Relaxed point defects in Zr15N16 (P-6m2)

Each is one defect in a periodic cell, named by the atoms that it adds and removes. Nearby atoms may have rearranged, and its site needn't be the most stable one. Unless it was free, the lattice is the bulk crystal's, which may come from another functional.

O in place of one N atom (N47OZr45), relaxed in r2SCAN:
93
Lattice="0 0 10.7609 9.6329 5.5615 0 -9.6329 5.5615 0" pbc="T T T"
Zr 1.53 2.824 0.001
N -3.209 1.868 1.382
N -7.956 4.597 1.448
N 4.885 4.591 1.448
N -6.42 7.414 1.379
N -0.011 7.406 1.382
N -0.009 1.957 1.457
N -4.872 4.59 1.456
O -1.527 4.589 1.482
N 1.512 4.59 1.457
N 7.956 4.597 1.45
N -3.2 7.486 1.456
N 3.208 7.496 1.45
Zr -1.588 0.918 2.626
Zr 3.216 3.732 2.627
Zr -8.046 6.472 2.627
Zr -4.797 6.477 2.632
Zr 1.622 6.478 2.626
Zr 4.788 6.469 2.62
Zr 0.003 9.304 2.62
Zr -3.258 3.705 2.681
Zr -1.627 6.531 2.681
Zr 0.024 3.694 2.836
Zr 6.417 3.715 2.798
Zr 3.202 9.27 2.798
N -0.002 0.001 3.958
N -4.792 2.77 3.959
N -1.63 2.77 3.962
N 1.621 2.772 3.962
N 4.79 2.771 3.961
N -6.427 5.59 3.961
N -3.211 5.562 3.955
N -0.003 5.588 3.962
N 3.209 5.562 3.958
N 6.421 5.589 3.96
N -1.584 8.326 3.959
N 1.581 8.33 3.96
Zr -0.004 1.832 5.381
Zr -3.209 1.852 5.381
Zr 3.207 1.856 5.378
Zr -8.045 4.645 5.376
Zr -4.803 4.65 5.379
Zr -1.624 4.646 5.381
Zr 1.622 4.649 5.381
Zr 4.798 4.645 5.376
Zr -3.217 7.396 5.379
Zr 0.003 7.414 5.381
Zr 3.215 7.399 5.373
Zr -1.589 10.201 5.373
N -4.791 2.771 6.795
N -1.628 2.769 6.798
N 1.623 2.77 6.798
N 4.791 2.768 6.794
N -6.423 5.589 6.794
N -3.21 5.561 6.797
N -0.001 5.587 6.798
N 3.215 5.564 6.796
N 6.423 5.582 6.791
N -1.584 8.325 6.795
N 1.588 8.331 6.791
N 0 11.118 6.796
Zr 0.001 3.707 7.95
Zr -6.42 3.708 7.958
Zr -3.21 9.267 7.958
Zr -3.21 3.733 8.142
Zr 3.213 3.732 8.134
Zr -8.048 6.474 8.134
Zr -4.795 6.476 8.135
Zr -1.627 6.475 8.142
Zr 1.632 6.482 8.128
Zr 4.8 6.477 8.135
Zr 8.046 6.469 8.128
Zr 0.001 9.289 8.135
N -0.007 1.933 9.313
N -7.954 4.594 9.306
N -4.886 4.594 9.309
N -1.534 4.593 9.343
N 1.534 4.601 9.313
N 4.888 4.592 9.306
N -3.21 7.496 9.309
N 3.215 7.499 9.304
N -1.676 10.151 9.304
N -3.205 1.851 9.381
N 3.212 1.853 9.382
N 0.005 7.411 9.381
Zr -1.518 2.796 10.723
Zr 0.031 5.478 10.723
Zr -4.886 2.822 10.759
Zr -6.42 5.477 10.758
Zr 6.425 5.477 10.756
Zr -4.742 8.383 10.758
Zr -1.676 8.382 10.759
Zr 1.681 8.382 10.756
